Relaxed crystal structures

SnS2 (P-3c1), relaxed in r2SCAN+rVV10:
{"group": "P-3c1", "cell": {"a": 9.669, "c": 12.635}, "sites": [["Sn", "2b", 0, 0, 0], ["Sn", "12g", 0.2865, 0.8574, 0], ["S", "4d", "1/3", "2/3", 0.1167], ["S", "12g", 0.1894, 0.2394, 0.1155], ["S", "12g", 0.4765, 0.0959, 0.1165]]}

SnS2 (P-3c1), relaxed in r2SCAN+rVV10:
{"group": "P-3c1", "cell": {"a": 13.176, "c": 12.638}, "sites": [["Sn", "2b", 0, 0, 0], ["Sn", "12g", 0.2306, 0.9229, 0.0008], ["Sn", "12g", 0.5386, 0.1543, -0.0002], ["S", "4d", "2/3", "1/3", 0.1167], ["S", "12g", 0.1276, 0.1798, 0.1161], ["S", "12g", 0.3587, 0.1025, 0.1163], ["S", "12g", 0.5906, 0.0269, 0.1149], ["S", "12g", 0.2059, 0.4877, 0.1169]]}

SnS2 (P-3), relaxed in r2SCAN+rVV10:
{"group": "P-3", "cell": {"a": 9.674, "c": 18.6}, "sites": [["Sn", "1a", 0, 0, 0], ["Sn", "6g", 0.2864, 0.8574, 0], ["Sn", "2c", 0, 0, 0.3409], ["Sn", "6g", 0.8574, 0.2862, 0.3394], ["Sn", "6g", 0.1429, 0.7141, 0.3394], ["S", "2d", "1/3", "2/3", 0.0793], ["S", "6g", 0.1895, 0.2393, 0.0784], ["S", "6g", 0.4765, 0.0959, 0.0791], ["S", "2d", "2/3", "1/3", 0.2602], ["S", "6g", 0.2382, 0.1891, 0.2614], ["S", "6g", 0.0959, 0.4763, 0.2603], ["S", "2d", "1/3", "2/3", 0.4183], ["S", "6g", 0.7607, 0.8091, 0.4187], ["S", "6g", 0.9048, 0.5235, 0.4182]]}

SnS2 (Pnma), relaxed in r2SCAN+rVV10:
{"group": "Pbnm", "cell": {"a": 5.873, "b": 12.497, "c": 3.711}, "sites": [["Sn", "4c", 0.0094, 0.1293, 0.25], ["S", "4c", 0.2498, 0.8022, 0.25], ["S", "4c", 0.7566, 0.9567, 0.25]]}

SnS2 (P-3m1), relaxed in vdW-DF-cx:
{"group": "P-3m1", "cell": {"a": 3.662, "c": 5.873}, "sites": [["Sn", "1a", 0, 0, 0], ["S", "2d", "1/3", "2/3", 0.2522]]}
